Relaxed structures: PtSn on amorphous HfO2

The learned potential PET-MAD made the oxide and the electrode by melting and quenching. DFT then relaxed the atoms toward forces of 0.1 eV/Å.

A periodic stack of oxide and electrode (Hf42O84Pt29Sn29), relaxed in r2SCAN:
184
Lattice="10.5 0 0 0 10.5 0 0 0 27.2452" pbc="T T T"
O 6.856 1.179 0.043
O 9.712 0.523 0.103
O 3.971 3.942 0.073
Hf 8.21 5.824 0.08
Hf 2.93 2.188 0.311
O 1.435 6.177 0.377
Hf 6.322 3.196 0.696
Hf 5.343 0.109 0.838
O 8.267 3.83 0.815
Hf 5.642 7.255 0.915
O 1.342 8.745 1.038
O 4.159 8.922 0.982
O 3.795 6.499 1.241
O 6.789 9.143 1.165
O 9.38 8.58 1.321
O 9.675 5.802 1.431
O 2.107 0.79 1.586
O 4.697 1.983 1.569
Hf 10.383 3.906 1.704
Hf 0.111 10.328 1.774
O 1.984 3.365 1.858
O 7.29 6.558 1.969
O 5.54 4.483 2.228
Hf 3.546 4.757 2.172
Hf 0.448 7.192 2.173
O 10.307 1.948 2.388
O 7.018 2.473 2.706
O 8.716 10.443 2.814
O 5.415 0.007 2.865
Hf 7.848 8.489 2.866
O 0.862 5.303 3.217
O 2.217 7.773 3.294
O 5.455 7.941 3.284
Hf 3.847 9.142 3.267
Hf 1.965 1.751 3.466
Hf 7.147 4.814 3.472
O 9.027 3.902 3.695
O 9.554 7.62 3.715
O 0.906 10.37 3.735
Hf 8.677 1.705 3.774
Hf 5.338 1.866 3.792
O 3.588 3.092 3.799
O 3.646 5.615 3.933
O 3.51 0.553 4.279
O 7.244 6.4 4.647
O 0.801 2.615 4.801
O 5.93 3.906 4.77
O 7.492 8.943 4.79
O 6.927 1.28 4.969
Hf 0.305 4.502 4.993
Hf 2.57 6.943 5.154
O 3.762 8.594 5.263
O 9.335 0.782 5.465
Hf 4.074 4.263 5.524
Hf 5.775 7.697 5.606
Hf 0.421 9.839 5.648
O 0.847 7.828 5.723
Hf 8.867 7.271 5.804
O 2.064 5.001 5.865
O 4.231 2.292 6.245
O 9.578 5.479 6.155
O 4.474 6.209 6.199
Hf 7.626 10.305 6.244
O 5.62 9.809 6.407
O 1.885 0.097 6.616
Hf 3.855 0.364 6.559
O 9.3 9.117 6.7
O 7.203 7.543 6.938
Sn 9.903 2.428 8.744
Sn 7.697 0.337 9.324
Pt 3.905 10.364 9.276
Sn 5.177 2.13 9.66
Sn 0.155 8.637 9.68
Sn 1.964 5.669 9.836
Sn 2.037 1.546 10.132
Pt 2.688 8.175 10.425
Sn 5.458 8.399 10.549
Pt 10.017 0.605 10.726
Sn 9.631 4.459 10.771
Pt 3.43 3.752 10.922
Pt 7.621 2.484 10.963
Pt 8.104 8.926 11.217
Pt 9.824 6.887 11.662
Pt 6.023 0.299 11.815
Pt 4.253 6.216 11.771
Pt 3.12 10.27 11.976
Sn 5.804 4.042 12.333
Pt 0.469 9.3 12.432
Pt 9.758 2.545 12.703
Sn 1.825 6.955 12.821
Sn 1.702 3.581 12.937
Pt 4.129 2.021 13.02
Pt 8.254 4.969 13.064
Sn 8.587 0.183 13.224
Sn 7.302 7.432 13.345
Pt 4.877 8.562 13.319
Sn 1.821 0.463 14.091
Sn 5.522 0.377 14.526
Sn 4.398 6.205 14.515
Sn 9.899 6.259 14.744
Pt 1.103 8.411 15.003
Sn 8.601 3.086 15.115
Pt 6.43 4.71 15.107
Pt 2.036 5.079 15.125
Pt 8.835 8.66 15.185
Pt 0.681 2.453 15.347
Sn 3.964 3.066 15.43
Sn 3.564 8.841 15.789
Pt 7.749 0.657 15.916
Sn 10.301 0.157 16.562
Pt 2.573 1.008 16.72
Pt 10.143 4.629 16.863
Pt 6.306 2.729 16.972
Sn 7.051 8.695 17.125
Pt 3.248 6.542 17.258
Pt 5.088 10.364 17.271
Pt 8.022 6.327 17.463
Sn 5.546 5.355 17.6
Pt 1.51 8.936 17.712
Sn 2.125 4.046 17.769
Sn 0.061 6.891 18.159
Pt 0.242 2.182 18.364
Sn 4.258 2.063 18.534
Sn 8.361 3.362 18.519
Sn 3.948 8.555 18.937
Sn 0.793 10.387 19.738
O 7.512 4.302 20.23
O 10.162 6.567 20.183
Hf 7.98 6.447 20.439
O 2.513 1.139 20.5
O 7.649 8.409 20.518
Hf 1.037 2.579 21.073
O 5.292 10.37 21.182
O 1.52 4.483 21.279
O 6.24 6.183 21.416
O 4.394 3.134 21.555
O 9.789 2.51 21.817
Hf 6.07 4.295 21.774
Hf 3.944 1.07 21.928
Hf 7.001 9.608 21.919
Hf 0.541 6.225 22.003
O 8.835 10.462 22.25
O 8.947 6.058 22.3
O 2.581 6.357 22.591
O 2.146 2.372 22.847
O 2.746 10.02 22.874
O 7.486 3.62 22.988
Hf 2.945 4.296 22.961
O 0.584 8.093 22.965
O 6.653 1.02 23.151
Hf 8.532 1.826 23.177
O 4.85 4.721 23.507
O 7.652 8.542 23.517
O 4.772 8.132 23.565
O 0.395 5.139 23.748
Hf 2.791 8.096 23.661
Hf 9.715 9.322 23.762
O 4.296 1.333 23.987
Hf 8.692 4.997 23.989
O 0.33 0.482 24.333
O 9.359 3.118 24.613
Hf 2.554 0.562 24.657
O 6.93 5.82 24.674
Hf 6.259 7.769 24.805
O 2.806 4.41 24.999
O 8.337 0.796 25.103
Hf 6.024 1.148 25.126
O 2.001 6.972 25.276
O 2.71 9.278 25.476
Hf 4.912 4.841 25.569
O 9.427 8.76 25.595
O 6.01 3.097 25.769
Hf 1.027 5.271 25.758
O 9.48 5.699 25.785
O 6.252 9.68 25.776
Hf 10.166 1.792 25.864
O 1.703 1.767 26.026
O 4.693 6.969 26.122
O 4.176 0.921 26.487
O 7.304 7.555 26.688
Hf 8.186 9.636 26.82
O 0.304 3.581 26.979
Hf 2.676 7.771 27.075
O 6.238 5.229 27.204

A periodic stack of oxide and electrode (Hf42O84Pt29Sn29), relaxed in r2SCAN:
184
Lattice="10.5 0 0 0 10.5 0 0 0 27.2543" pbc="T T T"
Hf 0.76 3.966 0.144
O 4.588 9.14 0.1
O 5.264 3.508 0.155
O 0.461 8.926 0.366
Hf 0.92 0.401 0.541
O 6.599 5.537 0.499
O 9.136 0.327 0.689
Hf 4.481 5.45 0.712
O 9.138 7.129 0.668
O 2.891 7.175 0.738
O 7.168 8.912 0.668
Hf 7.555 3.751 1.027
Hf 0.768 7.026 1.149
Hf 3.631 2.537 1.166
O 5.299 1.026 1.281
Hf 7.299 7.129 1.529
O 1.654 2.837 1.715
O 9.425 3.062 1.904
O 0.552 5.185 1.912
O 2.273 9.822 1.896
Hf 3.9 8.682 2.011
O 5.259 7.031 2.208
O 4.064 4.328 2.314
O 0.414 0.67 2.512
Hf 8.94 1.063 2.62
O 7.219 2.362 2.62
O 7.176 4.993 2.849
O 3.829 1.936 3.117
O 0.135 7.833 3.054
O 7.416 10.374 3.228
Hf 5.691 1.128 3.339
Hf 0.496 3.597 3.33
O 4.68 9.798 3.441
O 7.83 7.527 3.476
Hf 1.069 9.599 3.611
O 2.761 7.996 3.689
O 1.946 4.923 4.176
O 9.454 2.277 4.316
Hf 3.591 3.669 4.259
O 9.592 4.792 4.326
Hf 6.095 6.313 4.299
Hf 7.782 3.67 4.431
Hf 9.63 6.757 4.519
O 9.681 10.185 4.528
O 1.757 2.518 4.609
O 5.709 2.899 4.611
O 4.347 5.554 4.855
Hf 7.561 9.269 4.986
Hf 2.567 6.671 5.135
O 2.268 10.281 5.08
O 5.887 8.119 5.21
O 5.999 0.3 5.352
O 7.213 5.279 5.467
Hf 4.208 9.437 5.487
O 0.699 7.023 5.667
O 8.652 7.763 5.928
Hf 9.287 1.181 6.087
Hf 2.27 1.486 6.228
O 7.674 2.435 6.151
O 3.763 2.934 6.222
O 3.447 7.898 6.405
Hf 5.581 1.979 6.565
O 8.188 10.161 6.727
O 4.027 0.474 6.84
O 0.481 1.421 7.002
Sn 9.759 8.608 7.584
Sn 5.813 5.062 8.493
Pt 6.022 2.531 9.137
Sn 3.578 1.786 9.469
Sn 8.672 1.919 9.568
Sn 5.123 8.62 9.983
Pt 1.414 3.064 10.111
Pt 9.641 7.743 10.06
Sn 10.252 5.125 10.175
Pt 7.629 4.464 10.469
Sn 1.593 8.443 10.516
Pt 5.35 6.171 10.838
Pt 6.115 0.446 10.96
Sn 3.031 4.863 11.122
Pt 3.35 10.322 11.1
Sn 8.618 9.937 11.178
Sn 7.853 6.793 11.785
Pt 9.692 2.986 11.871
Sn 1.391 1.343 12.214
Pt 1.096 6.367 12.232
Sn 6.964 2.6 12.309
Pt 3.525 7.718 12.372
Pt 4.971 4.27 12.908
Pt 1.422 9.297 13.091
Sn 5.026 9.862 13.197
Pt 1.743 3.678 13.463
Pt 5.82 6.911 13.473
Pt 7.525 9.098 13.484
Pt 9.679 0.449 13.553
Sn 9.818 5.022 13.713
Sn 3.211 5.83 14.395
Pt 8.415 2.761 14.548
Sn 3.876 2.486 14.594
Pt 8.196 6.917 14.759
Sn 10.156 8.675 14.906
Sn 6.534 4.724 15.078
Sn 2.985 8.757 15.274
Sn 0.455 2.106 15.363
Sn 7.45 0.439 15.506
Pt 4.729 0.29 15.709
Pt 0.972 5.604 15.818
Pt 5.117 6.944 16.12
Pt 8.889 4.824 16.5
Pt 4.369 4.132 16.641
Pt 2.497 2.147 17.084
Pt 1.027 8.086 17.171
Pt 8.811 2.247 17.281
Sn 8.75 7.327 17.415
Pt 6.529 9.118 17.354
Pt 9.378 9.958 17.501
Sn 2.863 6.201 17.647
Pt 3.752 8.965 17.862
Sn 6.693 3.833 18.041
Sn 0.537 3.853 18.006
Sn 1.408 10.483 18.141
Sn 4.598 1.016 18.369
Sn 5.61 7.127 18.804
Sn 7.451 0.701 18.923
O 1.201 10.36 20.33
O 3.406 4.902 20.609
O 0.471 6.478 20.722
O 3.978 1.266 20.76
Hf 1.516 4.727 20.838
O 9.005 8.274 20.926
O 7.549 0.823 21.181
Hf 0.548 8.553 21.155
O 1.306 2.741 21.434
Hf 5.074 5.383 21.53
O 6.069 3.444 21.646
Hf 2.249 0.951 21.703
O 4.769 7.409 21.808
O 9.522 4.261 21.928
Hf 5.674 1.39 21.956
Hf 9.198 6.38 22.188
Hf 8.113 9.534 22.187
O 7.112 5.673 22.313
O 2.183 9.246 22.416
O 5.997 9.855 22.394
Hf 4.279 8.957 22.839
O 10.027 9.901 22.765
O 1.75 4.848 22.904
O 0.204 7.506 22.911
Hf 7.692 3.763 23.005
O 3.927 0.662 23.147
O 7.76 7.857 23.226
Hf 0.458 3.285 23.371
O 4.51 5.416 23.43
O 1.51 1.517 23.671
O 6.562 2.093 23.717
O 9.131 5.425 24.009
O 9.162 2.567 24.111
Hf 6.38 6.629 24.223
Hf 0.742 8.949 24.267
O 4.997 8.205 24.541
O 6.752 4.533 24.695
Hf 2.832 5.096 24.701
O 3.828 3.141 24.839
O 2.205 7.091 24.782
Hf 3.061 1.196 24.994
O 2.587 9.638 25.149
O 1.139 3.922 25.168
Hf 5.736 2.923 25.432
O 9.929 7.9 25.353
O 10.382 10.389 25.627
O 5.024 0.946 25.659
O 7.754 10.303 25.712
Hf 9.034 1.474 25.813
O 7.475 7.085 25.8
Hf 9.206 6.018 25.876
O 4.417 6.104 25.969
Hf 3.533 7.965 25.995
O 0.611 5.96 26.716
O 0.123 2.103 26.838
O 7.316 2.175 26.768
Hf 9 9.013 26.769
Hf 6.115 0.006 27.036
O 2.66 1.262 27.028
O 9.019 4.317 26.959
O 2.829 4.322 27.192

A periodic stack of oxide and electrode (Hf42O84Pt29Sn29), relaxed in r2SCAN:
184
Lattice="10.5 0 0 0 10.5 0 0 0 27.0466" pbc="T T T"
Hf 8.298 4.921 0.082
Hf 8.404 9.788 0.081
Hf 5.652 7.137 0.257
O 2.004 0.743 0.562
O 9.835 8.338 0.576
O 4.516 0.603 0.826
O 7.164 1.003 0.949
O 1.696 5.859 0.948
O 6.826 8.866 0.938
O 1.827 8.446 1.138
O 5.231 3.219 1.342
O 7.122 6.136 1.327
O 4.247 5.92 1.395
O 0.001 2.641 1.529
O 2.628 3.461 1.491
O 9.745 5.428 1.5
O 4.359 8.482 1.476
O 7.926 3.688 1.733
O 9.398 0.02 1.808
Hf 8.577 1.887 2.322
Hf 0.759 4.366 2.35
Hf 5.902 10.213 2.255
Hf 2.803 1.412 2.386
Hf 2.936 7.21 2.364
Hf 0.06 8.894 2.469
Hf 4.461 4.295 2.736
O 1.487 10.429 2.95
Hf 8.072 5.676 3.112
O 4.147 0.148 3.311
O 8.992 7.503 3.25
O 6.975 1.168 3.371
O 2.502 5.213 3.367
O 1.123 7.305 3.394
O 5.933 5.279 3.728
O 1.59 2.345 3.788
O 9.526 4.294 3.849
O 4.015 2.861 4.013
O 6.249 9.353 4.079
O 3.563 7.728 4.244
O 9.394 1.568 4.315
O 10.137 9.492 4.431
Hf 0.922 0.504 4.802
Hf 1.84 6.433 5.122
Hf 4.382 9.513 5.081
Hf 7.435 0.431 5.202
O 7.682 6.389 5.17
Hf 9.105 7.898 5.293
Hf 2.624 3.381 5.417
O 0.969 4.614 5.499
Hf 9.717 3.163 5.567
Hf 5.587 6.03 5.634
O 2.579 10.245 5.588
O 3.567 5.332 5.711
O 5.596 0.649 6.016
O 0.797 2.108 6.145
O 0.303 7.249 6.073
O 7.777 2.309 6.168
O 8.182 9.393 6.191
O 5.093 7.927 6.431
O 6.05 4.511 6.732
O 3.76 2.79 6.944
Hf 5.798 2.527 6.97
Sn 5.087 8.337 8.563
Sn 0.052 4.056 8.843
Pt 7.14 10.146 9.043
Sn 3.459 3.537 9.124
Sn 0.955 10.02 9.238
Sn 8.597 1.877 9.277
Sn 9.108 8.262 9.297
Pt 5.92 2.157 9.528
Sn 6.707 4.797 9.673
Pt 4.29 6.039 9.78
Pt 1.437 2.046 10.117
Pt 2.969 8.619 10.142
Sn 3.809 0.591 10.197
Pt 9.058 5.754 10.232
Sn 1.66 6.348 10.445
Pt 6.782 7.512 10.461
Pt 9.56 3.219 11.391
Pt 4.979 4.034 11.576
Pt 0.289 8.595 11.599
Sn 6.869 9.979 11.645
Sn 0.176 0.73 12.118
Sn 4.823 7.051 12.246
Sn 2.736 2.663 12.335
Pt 5.156 1.329 12.387
Pt 0.187 5.754 12.543
Sn 7.201 3.038 12.621
Sn 8.441 7.204 12.567
Pt 3.465 9.34 12.843
Pt 2.92 5.266 12.92
Pt 8.819 9.731 13.378
Sn 1.694 7.625 13.842
Pt 9.233 2.057 14.019
Pt 8.595 4.797 14.127
Pt 1.514 1.409 14.39
Pt 6.514 6.649 14.354
Sn 0.78 4.073 14.509
Pt 6.757 0.546 14.615
Sn 4.068 1.102 14.788
Sn 5.245 8.802 14.947
Sn 4.501 4.896 15.003
Pt 2.696 9.438 15.696
Sn 9.989 10.492 15.784
Pt 7.862 8.928 16.035
Pt 0.327 8.072 16.153
Sn 8.074 2.826 16.331
Sn 8.907 6.367 16.294
Pt 2.726 3.436 16.432
Pt 5.408 2.554 16.488
Pt 6.649 5.03 16.606
Pt 0.131 2.311 16.814
Pt 0.779 5.296 16.887
Sn 6.284 0.185 17.441
Sn 2.596 0.943 17.559
Sn 2.35 7.273 17.609
Pt 4.424 8.823 17.941
Sn 6.576 7.345 17.977
Sn 4.432 4.591 18.151
Sn 0.504 3.628 19.004
O 0.195 7.619 20.252
O 1.133 2.213 20.434
O 2.524 9.756 20.466
O 4.773 0.639 20.661
Hf 4.511 9.102 20.698
O 3.831 3.133 20.79
O 6.601 9.093 20.874
O 9.74 0.216 20.972
O 8.321 6 21.003
Hf 2.852 1.361 21.052
O 9.852 3.902 21.096
Hf 0.667 9.293 21.112
O 6.037 4.205 21.189
O 4.911 7.033 21.192
O 7.669 2.053 21.329
Hf 0.084 5.956 21.309
Hf 3.98 5.1 21.419
O 2.027 5.525 21.357
Hf 5.642 2.211 21.822
Hf 6.909 7.27 21.759
Hf 7.907 4.176 21.92
Hf 7.997 10.34 21.949
Hf 10.351 2.084 22.154
O 1.446 0.617 22.443
O 8.573 8.395 22.498
O 1.001 8.493 22.849
O 6.287 0.41 22.866
O 3.829 1.797 22.885
O 3.881 9.328 22.925
O 4.32 4.845 23.316
O 7.199 5.676 23.289
O 10.075 5.983 23.268
O 9.045 0.876 23.411
O 1.249 3.172 23.384
O 9.169 3.4 23.471
O 6.566 3.086 23.564
O 6.395 8.064 23.673
Hf 2.091 9.704 23.931
Hf 5.417 9.734 24.296
Hf 8.386 7.224 24.38
Hf 2.776 2.181 24.512
Hf 0.255 4.552 24.613
Hf 5.825 4.784 24.635
Hf 8.152 2.1 24.787
O 1.26 0.888 25.008
O 3.67 0.238 25.166
O 6.551 0.78 25.425
O 8.499 8.848 25.38
O 1.749 5.741 25.472
O 4.23 3.099 25.695
O 1.879 8.627 25.669
O 7.08 6.238 25.807
O 9.663 6.162 25.809
O 1.657 3.309 25.965
O 9.576 3.492 25.958
O 4.615 5.725 26.03
O 4.875 8.624 26.018
O 6.967 3.531 26.08
O 9.222 0.989 26.24
Hf 0.488 1.798 26.737
Hf 0.786 7.198 26.695
Hf 3.032 4.706 26.784
Hf 5.663 2.022 26.882
Hf 3.289 9.601 27.012
